Relaxed structures from a DFT study of the Σ59 (7-13)[11-2] symmetric tilt grain boundary in rock-salt MgO

They can include metastable forms and reference structures, such as a clean host or a free molecule. Learned potentials proposed many of the starting structures, and made any amorphous part.

One form of the boundary (110 Mg and 110 O atoms), relaxed in r2SCAN:
220
Lattice="6.0066 6.5911 0 -4.2905 6.5911 0 1.8117 1.7595 32.5144" pbc="T T T"
Mg -2.145 3.296 0
Mg 3.003 3.296 0
O -2.145 7.99 0.283
O 3.002 7.985 0.271
Mg 2.145 6.083 0.545
Mg -3.003 6.09 0.551
O 1.286 4.186 0.823
O 2.146 10.78 0.821
Mg 0.43 2.29 1.092
Mg 1.287 8.881 1.095
O 0.43 6.98 1.372
O 5.58 6.984 1.361
Mg -0.43 5.086 1.646
Mg 0.43 11.672 1.635
O -1.289 3.19 1.908
O -0.43 9.772 1.919
Mg -1.284 7.878 2.202
Mg 3.86 7.878 2.173
O 3.005 5.97 2.447
O -2.142 5.982 2.473
Mg 2.995 10.681 2.749
Mg 2.144 4.069 2.751
O 1.285 2.179 3.034
O 2.143 8.774 3.011
Mg -3.86 6.861 3.277
Mg 1.286 6.858 3.286
O 1.285 11.565 3.545
O 0.432 4.951 3.571
Mg -0.427 3.083 3.795
Mg 0.444 9.671 3.831
O -0.415 7.766 4.12
O 4.727 7.788 4.061
Mg 3.87 5.86 4.341
Mg -1.297 5.874 4.414
O -2.14 3.963 4.647
O 2.997 3.945 4.666
Mg 3.004 8.653 4.895
Mg -2.131 8.598 4.968
O 2.173 6.742 5.142
O -3.041 6.775 5.218
Mg 1.3 4.904 5.536
Mg 2.18 11.532 5.6
O 1.322 9.629 5.793
O 0.469 2.937 5.911
Mg 5.53 7.621 5.924
Mg 0.424 7.61 6.062
O 4.728 5.78 6.243
O -0.414 5.686 6.26
Mg -1.271 3.844 6.481
Mg -0.369 10.486 6.473
O 3.977 8.533 6.782
O -1.282 8.456 6.868
Mg 3.059 6.619 7.054
O 2.426 4.723 7.49
Mg -1.711 6.506 7.524
O 3.219 11.293 7.521
Mg 1.569 2.948 7.593
Mg 2.363 9.383 7.563
O 1.461 7.588 7.662
O 1.516 2.902 9.462
Mg 1.593 7.636 9.459
O 2.402 9.418 9.542
Mg 2.474 4.663 9.567
O -1.756 6.522 9.619
Mg 3.297 11.248 9.567
O 3.136 6.589 9.999
Mg -1.275 8.475 10.214
Mg 4.02 8.537 10.346
O -0.312 10.44 10.549
O -1.2 3.824 10.573
Mg -0.402 5.675 10.85
Mg 4.753 5.762 10.879
O 0.477 7.616 11.028
O 5.598 7.613 11.116
Mg 0.505 2.921 11.16
Mg 1.365 9.631 11.293
O 1.345 4.879 11.545
O 2.227 11.504 11.509
Mg -3.004 6.766 11.84
Mg 2.22 6.713 11.94
O -2.088 8.603 12.118
O 3.045 8.636 12.19
Mg 3.049 3.932 12.395
Mg 3.925 10.54 12.427
O 3.912 5.84 12.746
O -1.252 5.866 12.683
Mg -0.378 7.756 12.967
Mg 4.782 7.769 13.008
O 0.491 9.655 13.238
O -0.373 3.064 13.264
Mg 0.478 4.935 13.51
Mg 1.336 11.556 13.542
O 1.328 6.847 13.795
O 2.194 13.442 13.803
Mg 1.328 2.163 14.044
Mg 2.193 8.759 14.068
O 2.193 4.056 14.322
O 3.048 10.664 14.331
Mg -2.099 5.97 14.607
Mg 3.054 5.956 14.632
O -1.238 7.866 14.876
O 3.908 7.862 14.906
Mg -0.382 9.762 15.152
Mg 4.771 9.763 15.166
O -0.382 5.07 15.433
O 0.479 11.657 15.45
Mg 0.475 6.965 15.705
Mg 5.628 6.969 15.723
O 0.477 2.275 15.986
O 1.336 8.871 15.982
Mg 1.332 4.17 16.25
Mg 2.196 10.772 16.264
O 2.191 6.071 16.532
O 3.051 12.666 16.529
Mg -2.1 7.973 16.791
Mg 3.053 7.977 16.809
O 3.049 3.285 17.064
O 3.91 9.872 17.082
Mg -1.243 5.179 17.349
Mg 3.91 5.18 17.362
O -0.38 7.08 17.608
O 4.766 7.076 17.639
Mg 0.474 8.986 17.882
Mg 5.627 8.972 17.908
O 0.48 4.277 18.183
O 1.335 10.886 18.193
Mg 1.335 6.183 18.446
Mg 2.2 12.779 18.47
O 1.334 1.5 18.711
O 2.2 8.094 18.72
Mg 2.192 3.386 18.972
Mg 3.05 10.007 19.004
O 3.037 5.287 19.277
O 3.901 11.877 19.25
Mg -1.254 7.173 19.507
Mg 3.906 7.186 19.547
O -0.385 9.102 19.768
O 4.78 9.076 19.831
Mg -0.397 4.402 20.087
Mg 0.479 11.009 20.119
O 0.482 6.306 20.324
O 5.616 6.339 20.397
Mg 1.308 8.229 20.575
Mg 6.532 8.176 20.675
O 1.301 3.438 21.006
O 2.183 10.063 20.969
Mg 2.163 5.311 21.221
O -2.07 7.329 21.398
Mg 3.023 12.021 21.355
O 3.051 7.325 21.486
Mg -1.225 9.18 21.635
Mg 3.929 9.267 21.665
O 4.728 11.118 21.941
O 3.84 4.502 21.966
Mg -0.492 6.405 22.169
Mg 4.803 6.466 22.3
O 0.392 8.353 22.515
Mg 0.231 3.694 22.947
O 5.284 8.42 22.895
Mg 1.054 10.279 22.947
O 1.126 5.524 22.973
Mg 1.935 7.306 23.055
O 2.012 12.04 23.052
O 2.067 7.353 24.852
Mg 1.959 11.994 24.921
O 0.309 3.649 24.993
Mg 1.165 5.559 24.951
Mg 5.239 8.436 24.99
O 1.102 10.219 25.025
Mg 0.468 8.322 25.461
O 4.81 6.486 25.646
O -0.449 6.409 25.732
Mg 3.897 4.456 26.041
Mg 4.799 11.097 26.033
O -1.2 9.162 26.271
O 3.942 9.256 26.254
Mg 3.103 7.331 26.452
Mg -2.002 7.321 26.591
O 3.059 12.005 26.604
O 2.206 5.312 26.721
Mg 1.348 3.41 26.914
Mg 2.228 10.038 26.978
O 6.569 8.167 27.296
O 1.354 8.199 27.373
Mg 5.659 6.344 27.547
Mg 0.524 6.289 27.619
O 0.531 10.996 27.848
O 5.668 10.979 27.867
Mg 4.825 9.068 28.1
Mg -0.343 9.082 28.173
O 3.943 7.176 28.395
O -1.199 7.154 28.453
Mg 3.084 5.27 28.683
Mg 3.955 11.858 28.72
O 3.096 9.991 28.943
O 2.243 3.377 28.969
Mg 2.242 8.083 29.228
Mg 7.388 8.081 29.237
O 1.385 6.168 29.503
O 2.243 12.763 29.48
Mg 0.533 4.261 29.766
Mg 1.384 10.872 29.763
O 5.669 8.959 30.041
O 0.522 8.972 30.067
Mg -0.332 7.064 30.342
Mg 4.812 7.064 30.312
O 3.958 5.17 30.595
O 4.817 11.752 30.606
Mg 3.098 3.27 30.879
Mg 3.958 9.856 30.868
O 3.098 7.962 31.142
O -2.052 7.958 31.153
Mg 2.241 6.06 31.419
Mg 3.098 12.652 31.422
O 1.382 4.161 31.694
O 2.242 10.755 31.692
Mg 1.383 8.858 31.97
Mg 6.531 8.852 31.964
O 0.526 6.957 32.243
O 5.673 6.952 32.232

One form of the boundary (55 Mg and 55 O atoms), relaxed in r2SCAN:
110
Lattice="5.1485 0 0 0.8581 6.5911 0 0.2931 -2.0517 32.5869" pbc="T T T"
Mg 2.574 0 0
O 2.574 4.693 0.277
Mg 1.716 2.793 0.549
O 0.859 0.891 0.821
Mg 0.858 5.585 1.096
O 5.15 3.687 1.366
Mg 4.291 1.786 1.638
O 3.431 -0.111 1.915
Mg 3.436 4.582 2.189
O 2.574 2.683 2.458
Mg 1.714 0.784 2.739
O 1.716 5.474 3.027
Mg 0.852 3.576 3.293
O 5.146 1.665 3.547
Mg 4.295 -0.234 3.829
O 4.305 4.479 4.096
Mg 3.438 2.578 4.357
O 2.562 0.674 4.653
Mg 2.595 5.35 4.926
O 1.715 3.435 5.194
Mg 0.815 1.599 5.478
O 5.203 -0.271 5.841
O 4.265 2.432 6.234
Mg 5.159 4.308 6.152
Mg 3.459 0.56 6.48
O 3.505 5.246 6.785
Mg 2.625 3.301 7.044
Mg 1.966 6.098 7.635
O 2.041 1.365 7.685
O 1.072 4.292 7.815
Mg 1.284 4.312 9.614
Mg 2.208 1.311 9.654
O 1.215 -0.475 9.761
O 2.789 3.263 10.304
Mg 3.637 5.246 10.615
O 3.627 0.534 10.852
Mg 4.385 2.402 11.185
O 5.312 4.301 11.264
Mg 0.203 -0.264 11.543
O 0.98 1.58 11.911
Mg 1.871 3.402 12.192
O 2.735 5.327 12.468
Mg 2.713 0.65 12.717
O 3.58 2.556 13.043
Mg 4.446 4.461 13.304
O 4.443 -0.253 13.546
Mg 5.294 1.646 13.838
O 1 3.558 14.096
Mg 1.861 5.454 14.364
O 1.863 0.762 14.646
Mg 2.719 2.662 14.931
O 3.579 4.561 15.204
Mg 3.579 -0.134 15.47
O 4.439 1.765 15.751
Mg 5.295 3.67 16.022
O 0.147 -1.026 16.293
Mg 1.005 0.869 16.565
O 1.861 2.774 16.836
Mg 2.72 4.673 17.117
O 2.721 -0.021 17.383
Mg 3.58 1.877 17.656
O 4.436 3.777 17.941
Mg 4.439 -0.915 18.223
O 5.3 0.981 18.491
Mg 1.005 2.894 18.749
O 1.857 4.792 19.041
Mg 1.854 0.079 19.283
O 2.72 1.983 19.544
Mg 3.587 3.889 19.87
O 3.565 -0.788 20.119
Mg 4.429 1.137 20.395
O 5.32 2.959 20.676
Mg 6.097 4.804 21.044
O 0.988 0.239 21.323
Mg 1.914 2.138 21.402
O 2.673 4.006 21.735
Mg 2.663 -0.707 21.972
O 3.511 1.276 22.283
O 5.085 5.014 22.826
Mg 4.092 3.229 22.933
Mg 5.016 0.228 22.973
O 5.228 0.248 24.772
O 4.258 3.175 24.902
Mg 4.334 -1.558 24.952
Mg 3.674 1.238 25.543
O 2.794 -0.706 25.802
Mg 2.841 3.979 26.107
Mg 1.141 0.231 26.435
O 2.035 2.107 26.353
O 1.097 4.81 26.746
Mg 5.485 2.941 27.109
O 4.584 1.105 27.392
Mg 3.705 -0.81 27.661
O 3.738 3.866 27.934
Mg 2.862 1.961 28.23
O 1.995 0.061 28.491
Mg 2.005 4.774 28.758
O 1.154 2.874 29.04
Mg 5.448 0.963 29.294
O 4.584 -0.935 29.56
Mg 4.585 3.756 29.848
O 3.726 1.856 30.129
Mg 2.864 -0.043 30.398
O 2.868 4.65 30.671
Mg 2.009 2.753 30.949
O 1.15 0.853 31.22
Mg 5.442 -1.046 31.491
O 5.441 3.648 31.766
Mg 4.584 1.746 32.038
O 3.726 -0.154 32.31

One form of the boundary (55 Mg and 55 O atoms), relaxed in r2SCAN:
110
Lattice="5.1485 0 0 0.8581 6.5911 0 1.3294 -0.5861 31.878" pbc="T T T"
O 2.574 0 0
Mg 2.573 4.691 0.276
O 1.717 2.791 0.547
Mg 0.86 0.892 0.818
O 0.857 5.587 1.096
Mg 5.148 3.688 1.37
O 4.292 1.786 1.639
Mg 4.293 6.478 1.91
O 3.432 4.583 2.194
Mg 2.572 2.686 2.466
O 1.717 0.774 2.734
Mg 1.708 5.469 3.022
O 0.858 3.578 3.278
Mg 5.164 1.672 3.539
O 5.156 6.378 3.843
Mg 4.287 4.483 4.116
O 3.418 2.55 4.363
Mg 2.59 0.634 4.614
O 2.582 5.36 4.949
Mg 1.7 3.521 5.248
O 0.892 1.617 5.462
Mg 6.033 6.186 5.854
O 5.105 4.327 5.984
Mg 4.313 2.467 6.143
O 3.576 0.574 6.683
Mg 3.5 5.246 7.032
Mg 1.859 1.412 7.177
O 2.725 3.195 7.216
O 1.898 6.337 7.586
Mg 4.726 0.032 8.813
Mg 3.585 3.202 8.927
O 4.364 4.979 9.019
O 5.094 2.08 9.494
Mg 5.93 4.106 9.954
O 1.577 5.939 10.334
Mg 1.493 1.211 10.565
O 2.449 3.119 10.567
Mg 3.338 5.183 10.894
O 3.215 0.418 11.331
Mg 4.104 2.225 11.541
O 4.97 4.138 11.793
Mg 5.806 6.076 12.102
O 5.812 1.414 12.396
Mg 1.534 3.3 12.677
O 2.392 5.161 12.939
Mg 2.381 0.478 13.215
O 3.234 2.396 13.464
Mg 4.093 4.284 13.732
O 4.961 6.182 14.021
Mg 4.952 1.499 14.298
O 5.81 3.396 14.572
Mg 1.525 5.292 14.845
O 1.523 0.601 15.117
Mg 2.382 2.5 15.394
O 3.241 4.398 15.672
Mg 3.239 -0.293 15.939
O 4.095 1.607 16.206
Mg 4.954 3.505 16.484
O 5.813 5.404 16.761
Mg 5.811 0.713 17.033
O 1.526 2.609 17.306
Mg 2.384 4.506 17.58
O 2.375 -0.177 17.857
Mg 3.244 1.721 18.146
O 4.102 3.609 18.414
Mg 4.955 5.527 18.663
O 4.944 0.844 18.939
Mg 5.802 2.705 19.201
O 1.524 4.591 19.482
Mg 1.53 -0.071 19.776
O 2.366 1.867 20.085
Mg 3.232 3.78 20.337
O 4.121 5.587 20.547
Mg 3.998 0.822 20.984
O 4.887 2.886 21.31
Mg 5.843 4.794 21.313
O 5.759 0.066 21.544
Mg 1.406 1.899 21.923
O 2.242 3.925 22.384
O 2.972 1.026 22.858
Mg 3.751 2.803 22.951
Mg 2.61 5.973 23.065
O 5.438 -0.332 24.292
O 4.611 2.81 24.662
Mg 5.478 4.593 24.701
Mg 3.836 0.759 24.846
O 3.76 5.431 25.195
Mg 3.023 3.538 25.735
O 2.231 1.678 25.894
Mg 1.303 -0.181 26.024
O 6.444 4.388 26.416
Mg 5.636 2.484 26.63
O 4.754 0.645 26.929
Mg 4.746 5.371 27.264
O 3.918 3.455 27.515
Mg 3.049 1.522 27.762
O 2.18 -0.373 28.035
Mg 2.172 4.333 28.339
O 6.478 2.427 28.6
Mg 5.628 0.536 28.856
O 5.619 5.231 29.144
Mg 4.765 3.319 29.412
O 3.904 1.422 29.684
Mg 3.043 -0.473 29.968
O 3.044 4.219 30.239
Mg 2.188 2.317 30.508
O 6.479 0.418 30.782
Mg 6.477 5.113 31.06
O 5.619 3.214 31.331
Mg 4.763 1.314 31.602

One form of the boundary (57 Mg and 57 O atoms), relaxed in r2SCAN:
114
Lattice="5.1485 0 0 0.8581 6.5911 0 0.8392 -2.7845 32.5899" pbc="T T T"
Mg 3.003 3.296 0
O 2.145 1.4 0.276
Mg 2.145 6.089 0.546
O 1.286 4.188 0.821
Mg 0.431 2.291 1.094
O 4.721 0.392 1.365
Mg 4.714 5.085 1.645
O 3.861 3.181 1.92
Mg 3.002 1.281 2.196
O 3.002 5.974 2.454
Mg 2.156 4.074 2.725
O 1.297 2.193 3.027
Mg 0.426 0.289 3.276
O 5.553 4.958 3.551
Mg 4.724 3.052 3.826
O 3.882 1.166 4.095
Mg 3.847 5.916 4.422
O 3.027 4.004 4.681
Mg 2.174 1.997 4.989
O 1.255 0.125 5.135
Mg 1.286 4.86 5.339
O 5.661 3.017 5.843
Mg 4.876 1.101 6.125
Mg 3.881 3.818 6.494
O 4.882 5.676 6.5
O 3.148 1.928 6.712
Mg 2.762 0.27 8.009
O 0.735 0.871 8.009
Mg 1.744 2.6 8.003
O 2.552 4.487 8.005
Mg 6.146 5.649 8.011
O 3.141 1.933 9.306
Mg 3.874 3.822 9.526
O 4.876 5.68 9.517
Mg 4.871 1.106 9.894
O 5.652 3.021 10.181
Mg 1.276 4.863 10.684
O 1.247 0.129 10.885
Mg 2.166 2.001 11.029
O 3.018 4.009 11.339
Mg 2.979 -0.671 11.6
O 3.873 1.17 11.926
Mg 4.715 3.055 12.194
O 5.543 4.963 12.47
Mg 5.565 0.293 12.744
O 1.288 2.197 12.994
Mg 2.147 4.078 13.297
O 2.134 -0.613 13.566
Mg 2.993 1.285 13.825
O 3.852 3.185 14.102
Mg 4.704 5.089 14.376
O 4.712 0.396 14.657
Mg 5.57 2.296 14.927
O 1.277 4.193 15.199
Mg 1.278 -0.498 15.475
O 2.136 1.402 15.746
Mg 2.994 3.298 16.024
O 2.994 -1.392 16.295
Mg 3.852 0.508 16.566
O 4.71 2.405 16.844
Mg 5.568 4.305 17.115
O 5.569 -0.386 17.391
Mg 1.276 1.511 17.663
O 2.134 3.41 17.933
Mg 2.142 -1.283 18.214
O 2.994 0.621 18.488
Mg 3.853 2.521 18.765
O 4.712 4.42 19.024
Mg 4.698 -0.271 19.293
O 5.558 1.61 19.596
Mg 1.281 3.513 19.846
O 1.303 -1.156 20.12
Mg 2.13 0.751 20.396
O 2.973 2.637 20.664
Mg 3.867 4.477 20.99
O 3.828 -0.202 21.251
Mg 4.68 1.805 21.561
O 5.599 3.678 21.705
Mg 5.569 -1.056 21.906
O 1.194 0.785 22.409
Mg 1.975 2.701 22.696
O 1.97 -1.873 23.073
Mg 2.972 -0.015 23.064
O 3.704 1.874 23.284
Mg 0.7 -1.842 24.579
O 4.294 -0.681 24.585
Mg 5.101 1.206 24.587
O 6.111 2.936 24.581
Mg 4.084 3.536 24.581
O 3.698 1.878 25.878
O 1.964 -1.87 26.09
Mg 2.964 -0.012 26.096
Mg 1.969 2.705 26.465
O 1.185 0.789 26.747
Mg 5.559 -1.053 27.251
O 5.591 3.681 27.455
Mg 4.672 1.81 27.601
O 3.819 -0.198 27.909
Mg 2.999 -2.11 28.168
O 2.964 2.641 28.495
Mg 2.121 0.755 28.764
O 1.293 -1.152 29.039
Mg 6.42 3.518 29.314
O 5.549 1.614 29.563
Mg 4.689 -0.268 29.865
O 3.844 -2.167 30.136
Mg 3.843 2.526 30.394
O 2.984 0.625 30.67
Mg 2.132 -1.279 30.945
O 2.125 3.415 31.225
Mg 6.415 1.516 31.496
O 5.559 -0.381 31.769
Mg 4.701 -2.282 32.044
O 4.701 2.407 32.314
